Relaxed structures: Ba2Sr2P2O

In Ba2Sr2P2O, every Sr atom was replaced by Mg or Ca. Each began in the structure of Ba2Sr2P2O, and the atoms and the lattice relaxed within its symmetry.

Ba2Sr2P2O (I4/mmm), relaxed in PBEsol (Quantum ESPRESSO):
{"group": "I4/mmm", "cell": {"a": 4.824, "c": 16.599}, "sites": [["Ba", "4e", 0, 0, 0.1737], ["O", "2a", 0, 0, 0], ["P", "4e", 0, 0, 0.3699], ["Sr", "4c", 0, 0.5, 0]]}

Ba2Sr2P2O (I4/mmm), relaxed in AM05 (VASP):
{"group": "I4/mmm", "cell": {"a": 4.847, "c": 16.623}, "sites": [["Ba", "4e", 0, 0, 0.1735], ["O", "2a", 0, 0, 0], ["P", "4e", 0, 0, 0.3695], ["Sr", "4c", 0, 0.5, 0]]}

Ba2Sr2P2O (I4/mmm), relaxed in mBEEF (VASP):
{"group": "I4/mmm", "cell": {"a": 4.895, "c": 16.808}, "sites": [["Ba", "4e", 0, 0, 0.1742], ["O", "2a", 0, 0, 0], ["P", "4e", 0, 0, 0.3691], ["Sr", "4c", 0, 0.5, 0]]}

Ba2Sr2P2O (I4/mmm), relaxed in vdW-DF2 (SIESTA):
{"group": "I4/mmm", "cell": {"a": 4.989, "c": 17.176}, "sites": [["Ba", "4e", 0, 0, 0.1741], ["O", "2a", 0, 0, 0], ["P", "4e", 0, 0, 0.3692], ["Sr", "4c", 0, 0.5, 0]]}

Ba2Mg2P2O (I4/mmm), relaxed in AM05 (VASP):
{"group": "I4/mmm", "cell": {"a": 4.308, "c": 16.603}, "sites": [["Ba", "4e", 0, 0, 0.1622], ["Mg", "4c", 0, 0.5, 0], ["O", "2a", 0, 0, 0], ["P", "4e", 0, 0, 0.3892]]}

Ba2Mg2P2O (I4/mmm), relaxed in mBEEF (VASP):
{"group": "I4/mmm", "cell": {"a": 4.319, "c": 16.839}, "sites": [["Ba", "4e", 0, 0, 0.161], ["Mg", "4c", 0, 0.5, 0], ["O", "2a", 0, 0, 0], ["P", "4e", 0, 0, 0.3908]]}

Ba2Mg2P2O (I4/mmm), relaxed in vdW-DF2 (SIESTA):
{"group": "I4/mmm", "cell": {"a": 4.456, "c": 17.045}, "sites": [["Ba", "4e", 0, 0, 0.1638], ["Mg", "4c", 0, 0.5, 0], ["O", "2a", 0, 0, 0], ["P", "4e", 0, 0, 0.3877]]}

Ba2Ca2P2O (I4/mmm), relaxed in PBEsol (Quantum ESPRESSO):
{"group": "I4/mmm", "cell": {"a": 4.597, "c": 16.526}, "sites": [["Ba", "4e", 0, 0, 0.1706], ["Ca", "4c", 0, 0.5, 0], ["O", "2a", 0, 0, 0], ["P", "4e", 0, 0, 0.3759]]}

Ba2Ca2P2O (I4/mmm), relaxed in AM05 (VASP):
{"group": "I4/mmm", "cell": {"a": 4.608, "c": 16.558}, "sites": [["Ba", "4e", 0, 0, 0.17], ["Ca", "4c", 0, 0.5, 0], ["O", "2a", 0, 0, 0], ["P", "4e", 0, 0, 0.3759]]}

Ba2Ca2P2O (I4/mmm), relaxed in mBEEF (VASP):
{"group": "I4/mmm", "cell": {"a": 4.679, "c": 16.729}, "sites": [["Ba", "4e", 0, 0, 0.1703], ["Ca", "4c", 0, 0.5, 0], ["O", "2a", 0, 0, 0], ["P", "4e", 0, 0, 0.3751]]}

Ba2Ca2P2O (I4/mmm), relaxed in vdW-DF2 (SIESTA):
{"group": "I4/mmm", "cell": {"a": 4.747, "c": 17.068}, "sites": [["Ba", "4e", 0, 0, 0.1704], ["Ca", "4c", 0, 0.5, 0], ["O", "2a", 0, 0, 0], ["P", "4e", 0, 0, 0.3755]]}

Ba2Ca2P2O (I4/mmm), held on the lattice of Ba2Sr2P2O, relaxed in PBEsol (Quantum ESPRESSO):
{"group": "I4/mmm", "cell": {"a": 4.824, "c": 16.599}, "sites": [["Ba", "4e", 0, 0, 0.1684], ["Ca", "4c", 0, 0.5, 0], ["O", "2a", 0, 0, 0], ["P", "4e", 0, 0, 0.3766]]}

Ba2Ca2P2O (I4/mmm), held on the lattice of Ba2Sr2P2O, relaxed in AM05 (VASP):
{"group": "I4/mmm", "cell": {"a": 4.847, "c": 16.623}, "sites": [["Ba", "4e", 0, 0, 0.1678], ["Ca", "4c", 0, 0.5, 0], ["O", "2a", 0, 0, 0], ["P", "4e", 0, 0, 0.3766]]}

Ba2Ca2P2O (I4/mmm), held on the lattice of Ba2Sr2P2O, relaxed in r2SCAN (VASP):
{"group": "I4/mmm", "cell": {"a": 4.883, "c": 16.777}, "sites": [["Ba", "4e", 0, 0, 0.1681], ["Ca", "4c", 0, 0.5, 0], ["O", "2a", 0, 0, 0], ["P", "4e", 0, 0, 0.3764]]}

Ba2Ca2P2O (I4/mmm), held on the lattice of Ba2Sr2P2O, relaxed in mBEEF (VASP):
{"group": "I4/mmm", "cell": {"a": 4.895, "c": 16.807}, "sites": [["Ba", "4e", 0, 0, 0.1684], ["Ca", "4c", 0, 0.5, 0], ["O", "2a", 0, 0, 0], ["P", "4e", 0, 0, 0.3758]]}

Ba2Ca2P2O (I4/mmm), held on the lattice of Ba2Sr2P2O, relaxed in vdW-DF2 (SIESTA):
{"group": "I4/mmm", "cell": {"a": 4.989, "c": 17.175}, "sites": [["Ba", "4e", 0, 0, 0.1688], ["Ca", "4c", 0, 0.5, 0], ["O", "2a", 0, 0, 0], ["P", "4e", 0, 0, 0.3759]]}
